Relaxed crystal structures

Mn7Pd9 (I4/mmm), relaxed in r2SCAN:
{"group": "I4/mmm", "cell": {"a": 8.037, "c": 7.321}, "sites": [["Mn", "2a", 0, 0, 0], ["Mn", "4c", 0, 0.5, 0], ["Mn", "8h", 0.2589, 0.2589, 0], ["Pd", "2b", 0, 0, 0.5], ["Pd", "16n", 0, 0.2518, 0.2399]]}

MnPd12Bi3 (P4/mmm), relaxed in r2SCAN:
{"group": "P4/mmm", "cell": {"a": 4.06, "c": 16.155}, "sites": [["Mn", "1a", 0, 0, 0], ["Pd", "1c", 0.5, 0.5, 0], ["Pd", "1d", 0.5, 0.5, 0.5], ["Pd", "2h", 0.5, 0.5, 0.2491], ["Pd", "4i", 0, 0.5, 0.116], ["Pd", "4i", 0, 0.5, 0.3726], ["Bi", "1b", 0, 0, 0.5], ["Bi", "2g", 0, 0, 0.2374]]}

MnPd12Bi3 (Im-3m), relaxed in r2SCAN:
{"group": "Im-3m", "cell": {"a": 8.101}, "sites": [["Mn", "2a", 0, 0, 0], ["Bi", "6b", 0, 0.5, 0.5], ["Pd", "24h", 0, 0.2448, 0.2448]]}

Mg2Pd4AlSn (R-3m), relaxed in r2SCAN:
{"group": "R-3m", "cell": {"a": 4.456, "c": 22.013}, "sites": [["Mg", "6c", 0, 0, 0.2503], ["Pd", "6c", 0, 0, 0.118], ["Pd", "6c", 0, 0, 0.3709], ["Al", "3a", 0, 0, 0], ["Sn", "3b", 0, 0, 0.5]]}

TaMn3Pd12 (P4/mmm), relaxed in r2SCAN:
{"group": "P4/mmm", "cell": {"a": 3.911, "c": 15.637}, "sites": [["Ta", "1a", 0, 0, 0], ["Mn", "1b", 0, 0, 0.5], ["Mn", "2g", 0, 0, 0.2538], ["Pd", "1c", 0.5, 0.5, 0], ["Pd", "1d", 0.5, 0.5, 0.5], ["Pd", "2h", 0.5, 0.5, 0.2494], ["Pd", "4i", 0, 0.5, 0.1226], ["Pd", "4i", 0, 0.5, 0.3757]]}

TaMn3Pd12 (I4/mmm), relaxed in r2SCAN:
{"group": "I4/mmm", "cell": {"a": 5.604, "c": 15.301}, "sites": [["Ta", "2a", 0, 0, 0], ["Mn", "2b", 0, 0, 0.5], ["Mn", "4d", 0, 0.5, 0.25], ["Pd", "4c", 0, 0.5, 0], ["Pd", "4e", 0, 0, 0.25], ["Pd", "16m", 0.2485, 0.2485, 0.1236]]}
